Relaxed structures: amorphous Si56Ba31Al13 oxynitride with 14% N

A learned potential made each cell by melting and quenching, and DFT then relaxed it at 0 K.

A cell of the glass, with its volume free (Al5Ba13N9O53Si23), relaxed in r2SCAN+rVV10:
103
Lattice="11.4841 0 0 0 11.4841 0 0 0 11.4841" pbc="T T T"
Ba 7.712 9.666 0.022
O 10.753 9.921 0.119
Si 2.528 11.026 0.287
Ba 5.408 2.297 0.454
Ba 7.965 5.347 0.478
Si 4.614 6.23 0.68
O 1.291 0.492 0.842
Ba 1.856 3.046 0.844
O 2.98 5.786 0.89
O 5.463 4.964 1.203
Al 11.218 11.238 1.245
N 10.445 3.231 1.472
O 0.513 5.537 1.56
O 1.61 7.906 1.616
O 3.029 10.162 1.591
O 7.373 7.51 1.689
O 4.741 7.364 1.91
Ba 10.365 7.878 1.916
Si 1.898 6.346 1.987
O 5.944 9.701 2.135
Si 10.925 4.481 2.418
Si 6.107 8.097 2.449
O 7.575 0.274 2.526
O 10.217 0.463 2.497
O 3.637 2.701 2.516
Si 1.958 9.303 2.477
O 0.561 10.126 2.488
O 5.002 0.567 2.7
O 8.925 9.606 2.804
O 9.774 5.419 3.028
Si 6.2 11.035 3.005
Si 9.011 11.145 3.244
Si 4.736 2.014 3.466
O 0.621 3.877 3.499
O 6.1 2.854 3.551
N 2.246 6.144 3.62
O 2.426 8.9 3.947
Ba 1.267 1.062 4.013
Ba 4.992 5.327 3.98
O 6.18 7.893 4.056
Si 1.663 4.775 4.442
O 6.25 10.655 4.607
O 11.334 7.992 4.738
Al 1.535 7.576 4.832
O 4.074 1.608 4.902
N 8.909 11.408 4.924
O 2.893 3.874 4.995
Ba 9.01 7.053 5.039
Ba 7.921 2.751 5.499
Al 5.75 8.728 5.562
O 0.889 5.478 5.657
Si 7.553 10.801 5.687
Si 3.811 2.844 6.01
O 0.482 2.697 6.135
O 5.192 3.66 6.194
O 4.853 7.192 6.203
N 7.348 9.246 6.391
O 4.382 9.588 6.412
O 1.255 0.236 6.462
O 9.878 4.736 6.466
O 2.206 7.828 6.487
Ba 10.976 9.879 6.538
Al 0.066 4.325 6.666
O 7.162 0.474 6.863
Si 3.722 8.168 6.886
O 7.743 5.998 6.994
Si 1.392 1.709 7.151
N 2.995 2.232 7.297
Si 8.864 5.08 7.727
Si 7.665 8.889 8.045
N 8.185 3.611 8.161
Ba 5.592 5.255 8.164
O 0.674 4.583 8.262
N 9.25 8.456 8.256
Si 7.83 0.379 8.377
O 9.399 0.665 8.351
O 3.828 8.089 8.541
Ba 3.922 11.365 8.529
N 0.698 1.814 8.722
O 6.479 7.971 8.769
O 9.69 5.882 8.947
O 7.454 10.366 8.871
O 11.428 10.568 9.123
Al 10.86 0.732 9.336
Si 0.935 3.382 9.33
O 7.056 1.41 9.385
Si 9.778 7.457 9.471
Si 7.623 2.997 9.57
Ba 2.064 6.399 9.734
Si 5.09 8.181 9.716
O 11.416 8.003 9.852
O 2.314 3.822 10.057
O 6.393 3.817 10.209
Si 0.239 9.57 10.337
O 5.165 9.625 10.357
O 11.226 3.526 10.474
N 4.811 6.784 10.607
O 1.817 9.856 10.758
O 8.657 2.907 10.876
O 9.088 7.489 10.933
O 3.564 0.534 11.075
O 10.479 1.072 11.094
Si 10.191 2.678 11.431

A cell of the glass, with its volume free (Al6Ba12N8O53Si22), relaxed in r2SCAN+rVV10:
101
Lattice="11.4596 0 0 0 11.4596 0 0 0 11.4596" pbc="T T T"
O 8.478 3.334 0.059
O 9.858 5.656 0.176
Si 8.381 4.936 0.265
Al 0.594 2.603 0.473
O 3.603 7.017 0.655
O 2.275 2.763 0.815
Si 3.338 3.955 0.824
O 4.878 3.489 0.859
N 0.19 0.79 0.995
N 0.888 6.351 0.994
O 4.703 0.382 1.164
O 6.227 9.469 1.3
Si 3.228 11.177 1.258
Si 11.09 5.385 1.351
O 11.183 3.765 1.488
Si 2.377 6.505 1.748
O 7.264 0.692 1.834
O 7.818 5.25 1.782
O 3.525 9.696 1.926
Ba 9.48 1.817 2.126
O 3.084 5.013 2.103
Al 5.997 11.003 2.062
O 2.386 0.491 2.448
Si 0.777 0.094 2.477
O 10.268 5.815 2.741
O 0.991 9.856 2.699
Ba 5.951 2.757 2.963
Si 2.469 9.149 3.04
N 2.468 7.488 3.141
Si 8.716 5.522 3.184
Ba 5.36 7.026 3.269
O 11.254 0.444 3.695
O 5.643 10.7 3.726
O 8.739 4.016 3.87
O 8.25 6.789 4.009
Ba 9.099 10.499 4.348
O 8.288 1.501 4.53
O 3.085 9.831 4.48
O 6.302 4.934 4.61
Ba 0.236 7.118 4.818
Si 4.696 10.11 4.894
Si 8.875 2.875 5.07
O 4.932 2.813 5.341
O 10.458 2.759 5.379
O 5.307 8.76 5.519
O 1.329 4.047 5.644
O 4 5.381 5.57
Si 5.276 4.397 5.704
O 4.666 11.283 6.031
O 11.09 9.565 6.214
O 8.072 3.427 6.358
Si 11.382 3.691 6.355
Al 2.485 5.112 6.382
O 8.561 8.994 6.376
Al 4.891 1.484 6.469
Ba 1.48 11.408 6.482
Ba 8.19 6.276 6.599
O 1.716 6.636 6.677
O 10.59 5.005 6.821
Si 9.932 9.132 7.262
O 3.437 1.74 7.391
N 5.856 4.345 7.4
O 6.375 1.614 7.459
Ba 3.68 7.87 7.539
O 0.305 2.635 7.574
Si 7.086 3.087 7.609
Ba 6.698 10.1 7.807
O 3.133 4.682 7.975
O 10.186 7.831 8.186
O 9.48 10.41 8.283
O 2.841 10.134 8.479
Si 4.602 4.54 8.623
O 6.961 7.406 8.611
O 8.007 3.192 8.92
Si 3.543 1.921 8.981
Si 0.515 2.128 9.114
Ba 0.495 5.847 9.106
N 0.218 0.458 9.216
O 4.629 3.078 9.398
O 2.09 2.265 9.533
Si 10.124 11.285 9.511
O 4.235 0.578 9.619
N 4.902 5.884 9.663
O 2.517 7.176 9.677
Si 6.412 6.605 9.884
Si 3.444 10.562 9.891
O 9.047 0.953 9.978
Al 9.31 2.704 10.038
N 11.114 3.031 10.248
O 4.694 9.565 10.336
O 7.235 10.021 10.35
O 7.564 5.582 10.492
Si 3.46 6.333 10.629
Ba 9.192 8.195 10.57
O 10.6 10.244 10.712
Ba 6.37 1.547 10.887
O 2.916 4.817 10.92
Al 0.66 11.223 10.992
O 6.32 7.632 11.141
Si 6.085 9.253 11.171
N 2.436 10.873 11.222

A cell of the glass, with its volume free (Al5Ba13N9O53Si23), relaxed in r2SCAN+rVV10:
103
Lattice="11.5556 0 0 0 11.5556 0 0 0 11.5556" pbc="T T T"
O 3.763 5.431 0.013
Si 9.419 2.519 0.075
N 3.996 2.75 0.312
O 9.509 7.699 0.474
Si 2.718 6.577 0.621
Si 4.831 9.942 0.617
O 6.076 4.507 0.719
O 3.332 10.62 0.677
O 8.94 3.864 0.771
N 10.798 1.705 0.872
Si 4.492 4.276 0.916
O 1.207 6.027 0.998
Si 0.639 2.701 1.076
Ba 0.39 8.832 1.091
Al 7.594 4.463 1.637
O 1.866 1.99 1.907
O 7.855 6.143 1.895
Ba 6.791 0.583 1.973
Si 3.435 2.43 1.972
O 0.119 3.943 1.951
O 9.708 10.832 1.99
O 3.38 6.885 2.118
Si 9.152 7.156 2.07
O 5.345 9.797 2.127
Si 10.323 0.762 2.223
Si 0.311 5.515 2.332
N 3.795 4.091 2.485
N 10.571 6.468 2.63
O 4.33 1.44 2.819
O 9.131 1.61 2.938
O 7.34 3.408 3.054
N 8.576 8.308 3.124
O 11.528 0.615 3.301
Al 3.055 5.573 3.331
O 1.359 9.746 3.294
Ba 6.104 7.55 3.374
Al 9.21 9.901 3.529
O 1.336 5.606 3.621
Si 8.572 2.779 3.936
Ba 3.708 10.808 4.002
Si 0.444 10.798 4.116
O 7.987 10.92 4.27
O 9.707 3.702 4.515
O 10.65 10.005 4.559
O 5.73 0.526 4.906
O 3.714 5.91 4.935
Ba 5.28 3.106 4.975
O 6.869 5.582 5.041
O 7.904 1.892 5.177
Ba 9.416 6.126 5.214
Si 7.254 0.356 5.293
O 1.311 11.404 5.321
Ba 1.226 7.968 5.516
Ba 11.181 2.056 5.947
O 5.765 7.857 6.374
O 3.052 3.895 6.507
Si 3.448 5.487 6.517
Al 6.318 6.196 6.525
O 3.724 9.522 6.509
O 7.414 11.44 6.85
O 2.258 6.312 7.181
O 10.808 7.525 7.163
O 4.909 5.456 7.281
Si 4.818 8.729 7.348
O 4.275 1.84 7.532
O 8.699 9.166 7.472
O 1.504 2.212 7.648
O 7.603 6.112 7.74
Ba 2.099 11.25 7.706
Si 2.999 2.788 7.754
N 10.062 4.497 7.935
Si 10.283 8.821 7.947
O 11.218 10.113 7.909
Si 7.563 10.23 7.882
O 9.577 1.655 7.975
O 6.006 9.612 8.227
Si 8.677 5.232 8.56
O 4.152 7.923 8.641
Si 9.493 3.061 8.697
O 7.929 3.762 9.034
Ba 0.77 5.525 9.18
O 3.12 3.523 9.29
O 7.713 10.769 9.405
Ba 6.038 1.523 9.555
O 10.107 8.46 9.604
O 2.951 9.962 9.752
Ba 5.843 6.105 9.968
O 8.934 6.094 9.955
Ba 10.3 11.532 9.975
Si 3.548 8.485 10.11
N 2.824 0.961 10.168
O 10.161 2.868 10.196
Al 6.469 9.629 10.214
O 7.525 8.226 10.341
Si 9.009 7.639 10.495
Si 2.786 2.536 10.618
N 2.385 7.585 10.895
Si 2.434 11.091 10.905
N 4.983 8.669 11.023
O 1.343 3.164 11.209
O 0.887 10.813 11.199
O 5.901 10.952 11.337
O 8.242 1.446 11.413

A cell of the glass, with its volume free (Al5Ba12N9O52Si23), relaxed in r2SCAN+rVV10:
101
Lattice="11.5354 0 0 0 11.5354 0 0 0 11.5354" pbc="T T T"
O 9.765 1.193 0.031
Si 6.832 0.972 0.202
O 6.643 8.026 0.254
Al 3.551 4.494 0.552
Si 8.147 7.539 0.66
N 6.825 2.512 0.832
N 0.684 2.333 1.015
O 4.065 8.359 0.997
O 7.358 11.214 0.988
Si 1.636 0.982 1.187
O 7.784 5.94 1.173
Si 1.257 3.899 1.323
O 1.025 11.018 1.272
Ba 9.651 3.36 1.517
O 8.922 8.35 1.786
Ba 9.812 10.871 1.858
O 0.139 4.799 2.051
O 5.202 6.301 2.076
N 2.794 3.94 2.19
Si 6.291 2.747 2.39
Si 6.725 5.796 2.432
Si 4.199 7.575 2.441
O 2.681 1.108 2.481
O 6.598 4.261 2.833
O 4.833 2.317 3.008
O 2.757 7.289 2.986
Ba 5.821 10.973 3.022
Si 3.191 2.572 3.122
O 7.264 1.769 3.274
O 5.063 8.452 3.53
Ba 2.191 9.87 3.495
O 7.23 6.645 3.676
O 9.672 0.97 3.936
Si 8.473 1.925 4.333
Ba 1.356 5.624 4.252
O 8.964 3.5 4.381
Ba 9.498 7.691 4.473
O 7.747 10.501 4.609
N 2.521 2.625 4.704
Al 6.037 7.473 4.671
N 0.563 8.477 4.664
O 10.403 5.47 5.389
O 5.041 6.267 5.373
O 11.121 2.887 5.678
Si 9.925 3.985 5.674
O 7.101 8.289 5.743
O 5.302 10.253 5.667
O 7.722 1.763 5.789
Al 1.059 2.06 5.798
Si 6.966 9.91 5.896
O 0.889 0.367 6.227
Si 3.308 2.833 6.216
Si 1.098 8.632 6.196
O 4.468 1.764 6.433
O 6.432 4.199 6.374
O 3.764 4.372 6.519
Si 5.162 5.192 6.531
N 2.594 9.747 6.549
Ba 9.727 11.465 6.528
Si 7.407 2.963 6.869
Si 4.288 9.877 6.932
N 8.973 3.665 7.148
O 1.998 2.683 7.198
O 0.936 7.268 7.195
O 7.493 10.437 7.304
Si 1.409 10.802 7.344
O 4.831 8.403 7.368
N 0.147 9.594 7.38
Al 5.077 1.203 7.947
O 5.099 5.88 8.041
O 6.591 2.217 8.057
O 4.707 10.983 8.077
Si 11.517 8.161 8.341
O 9.942 7.711 8.36
Si 5.537 7.433 8.481
Si 9.646 4.145 8.675
O 11.227 4.297 8.72
N 7.151 7.526 8.766
O 1.769 11.338 8.787
O 9.943 0.794 8.908
Ba 1.978 5.574 8.99
O 8.798 5.448 9.196
Si 8.671 7.078 9.215
O 4.163 1.834 9.298
Ba 0.759 1.996 9.597
O 0.789 7.969 9.702
Ba 6.862 10.016 9.739
O 4.675 7.947 9.806
O 9.096 3.102 9.871
Si 9.143 1.444 10.117
Ba 6.431 4.09 10.125
O 7.538 1.017 10.233
Ba 2.382 9.691 10.692
O 8.983 7.513 10.784
Si 4.075 1.576 10.878
O 4.524 5.677 11.231
O 5.245 0.515 11.343
O 2.671 0.876 11.354
O 1.875 4.574 11.431
Al 5.054 7.352 11.427
O 4.277 3.024 11.514

A cell of the glass, with its volume free (Al6Ba12N8O53Si22), relaxed in r2SCAN+rVV10:
101
Lattice="11.705 0 0 0 11.705 0 0 0 11.705" pbc="T T T"
O 0.255 0.987 0.002
N 11.591 8.091 0.05
O 3.602 0.686 0.109
Al 5.979 3.753 0.213
Si 0.649 2.483 0.473
O 9.048 9.167 0.498
O 4.867 2.8 1.147
Si 3.56 1.837 1.22
O 3.178 8.417 1.171
N 2.09 2.662 1.433
O 6.553 4.894 1.435
Ba 4.813 10.572 1.622
Ba 11.694 5.764 1.655
N 11.381 2.992 1.845
Ba 11.463 10.717 1.859
O 9.544 0.943 2.105
O 8.685 3.43 2.153
O 8.622 6.15 2.354
Si 7.818 4.762 2.474
O 2.543 6.242 2.492
O 2.212 10.726 2.473
Si 2.583 7.815 2.567
Si 9.956 2.444 2.672
O 3.658 1.151 2.796
Si 1.068 2.749 2.903
O 1.03 8.308 2.998
O 6.03 0.08 3.407
Si 2.362 0.265 3.437
Ba 4.044 4.417 3.619
N 0.999 1.193 3.666
O 3.554 8.439 3.76
O 1.45 3.928 3.905
O 7.15 4.581 4.015
O 11.203 6.517 4.22
N 10.189 2.482 4.317
Ba 8.224 0.547 4.453
Al 4.893 0.805 4.476
Si 0.416 7.797 4.45
Ba 8.718 7.35 4.643
O 3.138 11.611 4.856
Al 11.435 1.353 5.021
O 11.101 8.918 5.042
O 4.643 2.395 5.071
O 1.701 7.605 5.444
Si 3.266 8.109 5.352
O 10.861 11.423 5.497
Si 7.18 4.271 5.635
O 8.719 9.855 5.565
O 4.272 6.958 5.797
Ba 11.415 4.543 5.968
Si 10.283 10 5.989
O 5.235 11.451 6.033
O 7.358 2.71 6.05
O 5.802 4.812 6.304
O 8.402 5.141 6.276
O 3.464 9.414 6.294
Si 3.689 11.029 6.339
O 0.216 2.067 6.549
Al 5.402 6.401 6.994
O 9.189 1.252 7.106
O 6.925 7.293 7.157
Si 7.845 2.039 7.51
Ba 4.466 2.438 7.515
O 9.815 6.863 7.513
O 3.135 0.022 7.652
Al 10.839 1.463 7.732
Al 8.191 6.2 7.718
N 10.363 9.518 7.672
Ba 7.026 10.257 7.698
O 6.656 1.16 8.082
Si 10.473 7.99 8.446
O 11.459 0.031 8.489
O 8.137 3.318 8.473
O 4.683 6.205 8.546
N 0.23 4.722 8.666
Si 10.307 10.707 8.939
O 0.297 7.809 8.993
O 10.528 2.321 9.211
O 8.819 11.19 9.257
O 7.745 5.646 9.362
O 2.946 4.53 9.525
Si 11.048 3.748 9.71
O 9.528 8.078 9.829
Si 8.173 4.144 9.859
Si 1.378 4.791 9.891
Si 4.248 5.471 9.89
Ba 1.924 11.395 9.984
O 9.69 4.349 10.447
O 2.374 8.577 10.441
O 10.879 10.211 10.42
O 5.306 4.446 10.487
Si 0.935 7.701 10.512
O 1.416 6.173 10.779
N 0.599 3.622 10.923
O 7.454 3.28 11.039
O 4.039 6.564 11.09
Si 10.224 8.851 11.17
O 5.064 8.963 11.164
Ba 9.142 1.119 11.254
Si 3.708 8.134 11.333
Ba 7.302 7.267 11.583

A cell of the glass, with its volume free (Al5Ba13N9O53Si23), relaxed in r2SCAN+rVV10:
103
Lattice="11.5436 0 0 0 11.5436 0 0 0 11.5436" pbc="T T T"
O 5.491 4.279 0.205
O 6.755 11.388 0.205
Si 7.941 10.317 0.29
Si 0.151 6.26 0.516
O 10.372 7.219 0.456
Si 4.441 5.548 0.646
O 7.354 8.777 0.572
Ba 4.43 0.802 0.821
O 9.068 3.191 0.758
N 11.492 4.605 0.819
N 5.128 7.156 0.936
O 1.423 11.487 0.951
O 11.201 1.895 1.394
Ba 2.282 8.983 1.408
O 9.095 10.534 1.428
Si 10.52 3.47 1.478
O 1.227 6.843 1.59
Si 1.113 1.215 1.901
O 2.25 2.325 1.87
O 3.886 4.952 2.005
Ba 8.986 7.793 2.485
Si 5.307 7.518 2.666
Ba 6.2 3.568 2.786
O 6.099 8.975 2.824
O 5.493 0.083 2.938
O 10.332 3.625 3.123
N 6.253 6.313 3.243
Ba 1.825 4.852 3.335
O 3.789 7.816 3.268
O 0.671 0.603 3.415
Ba 9.449 0.694 3.37
O 8.458 5.225 3.822
Si 5.879 10.314 3.768
O 10.883 6.202 3.976
O 1.984 9.885 3.997
Si 10.015 4.854 4.254
Si 1.611 11.385 4.533
O 7.484 2.038 4.611
Si 7.181 6 4.556
Al 3.401 8.938 4.571
O 2.942 0.715 4.671
N 7.31 10.753 4.665
O 4.298 2.991 4.771
O 4.781 9.87 4.868
Si 6.851 0.759 5.327
O 6.487 4.82 5.449
O 7.73 7.222 5.456
Si 3.911 1.618 5.626
O 5.345 0.85 5.837
N 10.127 4.222 5.784
N 9.843 10.411 5.818
Al 4.89 4.275 5.855
Ba 0.07 7.948 5.874
O 3.544 5.345 5.974
O 2.786 8.286 6.046
O 0.827 11.24 5.956
Si 8.201 10.423 6.141
O 1.094 5.149 6.502
O 7.737 0.439 6.748
O 5.24 7.482 6.914
Si 10.943 11.124 6.868
Si 11.065 4.877 7.001
Al 6.956 7.716 6.962
N 3.225 1.744 7.144
Ba 8.045 3.306 7.06
Si 2.541 5.338 7.248
O 7.563 9.362 7.191
O 10.644 1.16 7.331
O 5.251 3.431 7.33
Si 3.736 7.866 7.312
O 10.648 6.331 7.566
Si 3.939 2.873 8.162
O 11.13 3.712 8.191
O 7.619 6.701 8.241
N 2.758 6.756 8.17
O 11.346 10.248 8.178
O 2.803 4.113 8.294
O 3.902 9.238 8.253
Ba 2.244 11.394 8.43
Si 10.937 2.16 8.611
Ba 6.574 0.017 9.195
O 6.014 4.84 9.316
O 0.621 1.616 9.491
Si 7.352 5.723 9.481
Ba 9.898 7.785 9.516
O 9.589 2.095 9.567
O 8.618 4.734 9.699
N 4.386 2.535 9.775
Si 4.12 9.236 9.88
Al 2.443 6.759 9.981
O 5.583 8.56 10.144
Si 5.652 3.53 10.262
O 8.636 10.22 10.348
O 7.011 2.618 10.378
O 4.076 10.754 10.353
O 0.818 6.391 10.509
O 2.891 8.39 10.503
Al 8.658 3.208 10.592
O 7.262 6.638 10.822
Ba 1.83 3.511 10.85
O 3.454 5.665 10.914
Ba 10.793 11.417 10.924
Si 6.289 7.795 11.407
